Relaxed crystal structures

RaCO3 (Pnma), relaxed in r2SCAN+rVV10:
{"group": "Pnma", "cell": {"a": 6.513, "b": 5.436, "c": 9.168}, "sites": [["Ra", "4c", 0.2465, 0.25, 0.0841], ["C", "4c", 0.0821, 0.25, 0.7453], ["O", "4c", 0.0882, 0.25, 0.6045], ["O", "8d", 0.0823, 0.0443, 0.8157]]}

RaCO3 (P21/m), relaxed in r2SCAN+rVV10:
{"group": "P2_1/m", "cell": {"a": 4.649, "b": 5.409, "c": 7.06, "beta": 110.71}, "sites": [["Ra", "2e", 0.1602, 0.25, 0.7688], ["C", "2e", 0.251, 0.25, 0.2432], ["O", "2e", 0.0914, 0.25, 0.3604], ["O", "4f", 0.3234, 0.0437, 0.1802]]}

BeCO3 (P63/m), relaxed in r2SCAN+rVV10:
{"group": "P6_3/m", "cell": {"a": 4.471, "c": 6.39}, "sites": [["Be", "2c", "1/3", "2/3", 0.25], ["C", "2d", "2/3", "1/3", 0.25], ["O", "6h", 0.6421, 0.6063, 0.25]]}

RaCO3 (Pbcm), relaxed in r2SCAN+rVV10:
{"group": "Pbcm", "cell": {"a": 4.645, "b": 12.821, "c": 5.466}, "sites": [["Ra", "4d", 0.2963, 0.8839, 0.25], ["C", "4d", 0.0989, 0.1232, 0.25], ["O", "4d", 0.8599, 0.1745, 0.25], ["O", "8e", 0.2141, 0.095, 0.0456]]}

BeCO3 (R-3), relaxed in r2SCAN+rVV10:
{"group": "R-3", "cell": {"a": 10.745, "c": 10.978}, "sites": [["Be", "18f", 0.2469, 0.0439, 0.0642], ["C", "18f", 0.1777, 0.2185, 0.1717], ["O", "18f", 0.2148, 0.18, 0.0677], ["O", "18f", 0.067, 0.2303, 0.1715], ["O", "18f", 0.2529, 0.2395, 0.2649]]}

BaCO3 (P21/m), relaxed in r2SCAN+rVV10:
{"group": "P2_1/m", "cell": {"a": 4.524, "b": 5.291, "c": 6.861, "beta": 111.68}, "sites": [["Ba", "2e", 0.155, 0.25, 0.769], ["C", "2e", 0.253, 0.25, 0.2451], ["O", "2e", 0.0867, 0.25, 0.3629], ["O", "4f", 0.3276, 0.0392, 0.1813]]}

RaCO3 (Pmmn), relaxed in r2SCAN+rVV10:
{"group": "Pmmn", "origin": 2, "cell": {"a": 5.244, "b": 5.689, "c": 4.699}, "sites": [["Ra", "2b", 0.25, 0.75, 0.38], ["C", "2a", 0.25, 0.25, 1.0061], ["O", "2a", 0.25, 0.25, 0.2812], ["O", "4e", 0.25, 0.0538, 0.8686]]}
